Relaxed crystal structures

Mn2IrCuSb2 (I-42d), relaxed in r2SCAN:
{"group": "I-42d", "cell": {"a": 6.104, "c": 12.143}, "sites": [["Cu", "4a", 0, 0, 0], ["Ir", "4b", 0, 0, 0.5], ["Mn", "8d", 0.2481, 0.25, 0.125], ["Sb", "8d", 0.7526, 0.25, 0.125]]}

Mn2Ni2GeTe (I-42d), relaxed in r2SCAN:
{"group": "I-42d", "cell": {"a": 5.791, "c": 11.459}, "sites": [["Ge", "4a", 0, 0, 0], ["Te", "4b", 0, 0, 0.5], ["Ni", "8d", 0.2443, 0.25, 0.125], ["Mn", "8c", 0, 0, 0.2411]]}

Mn2Ni2SiAs (R3m), relaxed in r2SCAN:
{"group": "R3m", "cell": {"a": 3.904, "c": 19.2}, "sites": [["Si", "3a", 0, 0, 0], ["As", "3a", 0, 0, 0.5002], ["Ni", "3a", 0, 0, 0.1241], ["Ni", "3a", 0, 0, 0.6255], ["Mn", "3a", 0, 0, 0.2528], ["Mn", "3a", 0, 0, 0.7469]]}

Mn2CoNiAs2 (R3m), relaxed in r2SCAN:
{"group": "R3m", "cell": {"a": 3.933, "c": 19.386}, "sites": [["As", "3a", 0, 0, 0], ["As", "3a", 0, 0, 0.5023], ["Ni", "3a", 0, 0, 0.1263], ["Co", "3a", 0, 0, 0.6256], ["Mn", "3a", 0, 0, 0.251], ["Mn", "3a", 0, 0, 0.7508]]}

Mn2Ni2SiAs (Pmc21), relaxed in r2SCAN:
{"group": "Pmc2_1", "cell": {"a": 3.673, "b": 6.924, "c": 6.095}, "sites": [["Mn", "2a", 0, 0.4208, 0.029], ["Ni", "2a", 0, 0.8148, 0.1336], ["Si", "2a", 0, 0.8785, 0.7611], ["Mn", "2b", 0.5, 0.07, 0.9766], ["Ni", "2b", 0.5, 0.6992, 0.8528], ["As", "2b", 0.5, 0.6237, 0.2366]]}

Mn2Ni2SiAs (P-6), relaxed in r2SCAN:
{"group": "P-6", "cell": {"a": 6.103, "c": 7.163}, "sites": [["Si", "2g", 0, 0, 0.2491], ["Si", "1c", "1/3", "2/3", 0], ["As", "1d", "1/3", "2/3", 0.5], ["As", "1e", "2/3", "1/3", 0], ["As", "1f", "2/3", "1/3", 0.5], ["Ni", "3j", 0.2416, -0.007, 0], ["Ni", "3k", 0.2433, 0.0012, 0.5], ["Mn", "6l", 0.5833, -0.0069, 0.2456]]}
